Relaxed point defects in Y11Pd4Cd9 (Cmmm)

Each is one defect in a periodic cell, named by the atoms that it adds and removes. Nearby atoms may have rearranged, and its site needn't be the most stable one. Unless it was free, the lattice is the bulk crystal's, which may come from another functional.

One Y vacancy (Cd27Pd12Y32), relaxed in r2SCAN:
71
Lattice="0 0 -10.8711 7.314 -10.9856 0 0 -21.9712 -21.7422" pbc="T T T"
Cd 2.085 -23.519 -30.834
Y 0 -18.431 -29.078
Y 3.57 -25.701 -29.004
Cd 5.807 -27.214 -27.178
Pd 5.118 -24.191 -27.178
Cd 2.138 -23.545 -27.178
Cd 2.128 -20.406 -27.178
Y 3.57 -25.701 -25.352
Y 4.508 -21.97 -25.373
Y 0 -18.431 -25.277
Cd 2.149 -20.443 -23.742
Cd 5.807 -27.172 -23.543
Pd 5.109 -24.152 -23.54
Cd 2.085 -23.519 -23.521
Cd 1.507 -16.186 -23.543
Y 3.567 -25.72 -21.742
Y 4.401 -21.941 -21.742
Y 0 -21.685 -21.742
Y 3.333 -18.267 -21.742
Y 0 -13.832 -21.742
Pd 5.084 -19.741 -19.968
Cd 0 -10.962 -19.959
Cd 5.807 -27.172 -19.941
Pd 5.109 -24.152 -19.944
Cd 1.507 -16.186 -19.941
Pd 2.205 -13.166 -19.944
Cd 2.149 -20.443 -19.743
Y 4.508 -21.97 -18.111
Y 3.593 -18.196 -18.12
Y 3.744 -14.715 -18.133
Y 0 -13.821 -18.125
Y 0 -8.126 -18.146
Pd 5.135 -19.744 -16.307
Cd 5.798 -16.755 -16.307
Cd 1.507 -16.228 -16.307
Pd 2.196 -13.206 -16.307
Cd 0 -10.984 -16.307
Y 3.593 -18.196 -14.494
Y 3.744 -14.715 -14.481
Y 0 -13.821 -14.488
Y 2.806 -10.985 -14.502
Y 0 -8.126 -14.467
Y 0 -3.645 -14.477
Pd 2.205 -13.166 -12.669
Cd 5.229 -12.534 -12.65
Cd 0 -10.962 -12.654
Pd 5.084 -19.741 -12.646
Cd 5.768 -16.752 -12.582
Pd 2.23 -8.756 -12.646
Cd 1.546 -5.766 -12.582
Y 3.747 -14.735 -10.871
Y 2.913 -10.955 -10.871
Y 0 -8.127 -10.871
Y 3.981 -7.281 -10.871
Y 0 -3.436 -10.871
Cd 5.768 -16.752 -9.16
Cd 1.546 -5.766 -9.16
Cd 5.229 -12.534 -9.092
Pd 2.23 -8.756 -9.096
Cd 5.165 -9.457 -8.872
Y 0 -3.645 -7.265
Y 2.806 -10.985 -7.24
Y 3.721 -7.21 -7.248
Y 0 -0.05 -7.224
Cd 5.176 -12.559 -5.436
Cd 5.186 -9.42 -5.436
Pd 2.179 -8.758 -5.436
Cd 1.516 -5.77 -5.436
Y 3.721 -7.21 -3.623
Y 0 -0.05 -3.647
Cd 5.165 -9.457 -2

One Pd vacancy (Cd27Pd11Y33), relaxed in r2SCAN:
71
Lattice="0 0 -10.8711 7.314 -10.9856 0 0 -21.9712 -21.7422" pbc="T T T"
Cd 2.11 -23.548 -30.801
Y 7.304 -29.383 -28.986
Y 3.578 -25.712 -28.996
Y 0.009 -21.971 -28.982
Cd 5.793 -27.185 -27.194
Cd 2.115 -23.542 -27.178
Cd 2.112 -20.403 -27.177
Y 7.308 -29.362 -25.366
Y 3.582 -25.713 -25.366
Y 0.003 -21.971 -25.366
Y 4.445 -21.976 -25.366
Cd 2.115 -23.542 -23.553
Cd 2.112 -20.403 -23.555
Cd 5.793 -27.185 -23.538
Pd 5.132 -24.177 -23.536
Cd 1.519 -16.195 -23.544
Y 7.304 -29.383 -21.746
Y 3.578 -25.712 -21.735
Y 0.009 -21.971 -21.749
Y 4.44 -21.969 -21.739
Y 3.563 -18.21 -21.745
Y 0.021 -13.822 -21.743
Cd 5.809 -27.177 -19.93
Pd 5.16 -24.17 -19.93
Cd 7.267 -21.927 -19.93
Cd 2.103 -20.388 -19.93
Pd 5.097 -19.749 -19.93
Cd 1.517 -16.233 -19.93
Y 4.44 -21.969 -18.122
Y 7.309 -19.119 -18.123
Y 3.563 -18.21 -18.116
Y 3.704 -14.681 -18.144
Y 0.021 -13.822 -18.118
Pd 5.132 -24.177 -16.325
Pd 5.113 -19.765 -16.308
Cd 5.783 -16.746 -16.322
Cd 1.519 -16.195 -16.317
Pd 2.198 -13.185 -16.288
Cd 0.003 -10.989 -16.323
Y 7.297 -24.832 -14.495
Y 7.313 -19.112 -14.495
Y 3.566 -18.232 -14.495
Y 3.755 -14.742 -14.495
Y 2.878 -10.97 -14.495
Pd 5.113 -19.765 -12.682
Cd 5.783 -16.746 -12.667
Pd 2.198 -13.185 -12.701
Cd 5.203 -12.556 -12.68
Cd 0.003 -10.989 -12.667
Pd 2.202 -8.798 -12.669
Cd 1.521 -5.771 -12.679
Y 7.309 -19.119 -10.866
Y 7.303 -14.575 -10.869
Y 2.858 -11.002 -10.875
Y 3.741 -7.257 -10.863
Y 3.704 -14.681 -10.846
Cd 5.778 -16.739 -9.059
Cd 5.236 -12.553 -9.059
Cd 5.193 -9.444 -9.059
Pd 2.194 -8.833 -9.059
Cd 1.52 -5.772 -9.059
Y 3.741 -7.257 -7.256
Y 7.303 -14.575 -7.25
Y 2.858 -11.002 -7.243
Cd 5.203 -12.556 -5.439
Cd 5.199 -9.424 -5.441
Pd 2.202 -8.798 -5.45
Cd 1.521 -5.771 -5.439
Y 3.739 -7.247 -3.624
Y 0.01 -3.591 -3.624
Cd 5.199 -9.424 -1.807

One Cd vacancy (Cd26Pd12Y33), relaxed in r2SCAN:
71
Lattice="0 0 -10.8711 7.314 -10.9856 0 0 -21.9712 -21.7422" pbc="T T T"
Cd 2.09 -23.636 -30.801
Y 7.272 -29.298 -28.966
Y 3.582 -25.725 -28.969
Y 0.109 -21.884 -29.016
Cd 2.095 -23.543 -27.168
Cd 5.793 -27.165 -27.133
Cd 2.099 -20.392 -27.039
Y 7.312 -29.388 -25.366
Y 3.552 -25.709 -25.366
Y 4.457 -21.964 -25.366
Cd 2.099 -20.392 -23.692
Cd 5.793 -27.165 -23.599
Pd 5.112 -24.158 -23.553
Cd 2.095 -23.543 -23.563
Cd 1.533 -16.195 -23.58
Y 7.272 -29.298 -21.766
Y 3.582 -25.725 -21.763
Y 4.387 -21.984 -21.745
Y 0.109 -21.884 -21.716
Y 3.51 -18.315 -21.711
Y 0 -13.835 -21.742
Cd 5.778 -27.172 -19.93
Pd 5.11 -24.168 -19.93
Cd 7.299 -21.989 -19.93
Pd 5.181 -19.791 -19.93
Cd 1.522 -16.233 -19.93
Pd 2.199 -13.202 -19.93
Y 4.387 -21.984 -18.116
Y 7.309 -19.102 -18.112
Y 3.51 -18.315 -18.15
Y 3.739 -14.756 -18.125
Y 0 -13.835 -18.118
Cd 5.773 -16.768 -16.366
Pd 5.112 -24.158 -16.308
Cd 7.303 -21.962 -16.329
Pd 5.095 -19.765 -16.326
Cd 1.533 -16.195 -16.28
Pd 2.212 -13.179 -16.323
Y 7.307 -19.13 -14.495
Y 3.599 -18.181 -14.495
Y 3.777 -14.667 -14.495
Y 7.299 -14.641 -14.495
Y 0.012 -13.806 -14.495
Y 2.871 -10.984 -14.495
Cd 7.303 -21.962 -12.66
Pd 5.095 -19.765 -12.664
Pd 2.212 -13.179 -12.667
Pd 2.195 -8.79 -12.678
Cd 1.516 -5.777 -12.67
Cd 5.773 -16.768 -12.624
Cd 5.229 -12.535 -12.586
Y 7.309 -19.102 -10.878
Y 3.739 -14.756 -10.864
Y 2.869 -10.98 -10.858
Y 3.74 -7.25 -10.872
Y 0.001 -3.551 -10.882
Cd 5.759 -16.742 -9.059
Cd 5.254 -12.529 -9.059
Cd 5.259 -9.406 -9.059
Pd 2.189 -8.786 -9.059
Cd 1.517 -5.735 -9.059
Y 2.869 -10.98 -7.26
Y 3.74 -7.25 -7.247
Y 0.001 -3.551 -7.236
Cd 5.229 -12.535 -5.533
Cd 5.215 -9.426 -5.462
Pd 2.195 -8.79 -5.441
Cd 1.516 -5.777 -5.448
Y 7.259 -11.041 -3.624
Y 3.744 -7.254 -3.624
Cd 5.215 -9.426 -1.786

One interstitial H atom (Cd27HPd12Y33), relaxed in r2SCAN with the lattice free:
73
Lattice="0 0 -10.897 -7.3005 -10.9516 0 -0.0411 21.9306 0" pbc="T T T"
Cd -2.09 -1.55 -9.179
Cd -1.593 16.155 -9.157
Cd -5.803 -5.218 -9.056
Pd -5.123 -2.202 -9.101
Cd -7.317 0.005 -9.09
Cd -2.108 1.575 -9.1
Pd -5.145 2.2 -9.095
Cd -5.834 5.215 -9.109
Pd -2.215 8.756 -9.075
Cd -5.242 9.418 -9.088
Pd -2.266 13.147 -9.08
Cd -1.564 5.765 -9.045
Cd -5.196 12.473 -8.801
Y -3.565 -3.699 -7.282
Y -7.313 -2.842 -7.266
Y -0.069 -0.05 -7.257
Y -4.45 0.006 -7.281
Y -0.021 3.558 -7.25
Y -3.606 3.734 -7.275
Y -3.79 7.24 -7.264
Y -2.851 10.95 -7.257
Y -0.035 13.812 -7.279
Y -0.055 18.319 -7.276
Y -3.755 14.746 -7.249
Cd -5.786 -5.192 -5.454
Pd -5.115 -2.18 -5.454
Cd -2.139 -1.568 -5.454
Cd -7.306 0.008 -5.454
Cd -2.131 1.568 -5.454
Pd -5.143 2.198 -5.454
Cd -5.814 5.21 -5.454
Cd -1.548 5.761 -5.454
Pd -2.217 8.752 -5.454
Cd -5.241 9.422 -5.454
Cd -5.251 12.523 -5.454
Pd -2.22 13.172 -5.454
Cd -1.543 16.175 -5.454
Y -0.069 -0.05 -3.651
Y -0.021 3.558 -3.658
Y -2.851 10.95 -3.65
Y -3.755 14.746 -3.659
Y -3.565 -3.699 -3.626
Y -7.313 -2.842 -3.641
Y -4.45 0.006 -3.627
Y -3.606 3.734 -3.633
Y -3.79 7.24 -3.644
Y -0.035 13.812 -3.629
Y -0.055 18.319 -3.632
Cd -5.196 12.473 -2.107
Cd -5.803 -5.218 -1.852
Cd -1.564 5.765 -1.863
Pd -5.123 -2.202 -1.807
Cd -7.317 0.005 -1.818
Cd -2.108 1.575 -1.808
Pd -5.145 2.2 -1.813
Cd -5.834 5.214 -1.799
Pd -2.215 8.756 -1.832
Cd -5.242 9.418 -1.819
Pd -2.266 13.147 -1.828
Cd -1.593 16.155 -1.751
Cd -2.09 -1.55 -1.729
Y -3.593 -3.789 -0.005
Y -4.456 0.004 -0.005
Y -0.07 3.65 -0.005
Y -3.61 3.739 -0.005
Y -3.767 7.235 -0.005
Y -0.026 8.083 -0.005
Y -2.85 10.925 -0.005
Y -7.218 11.135 -0.005
H -5.818 13.082 -0.005
Y -0.065 13.798 -0.005
Y -3.914 14.568 -0.005
Y -0.038 18.418 -0.005
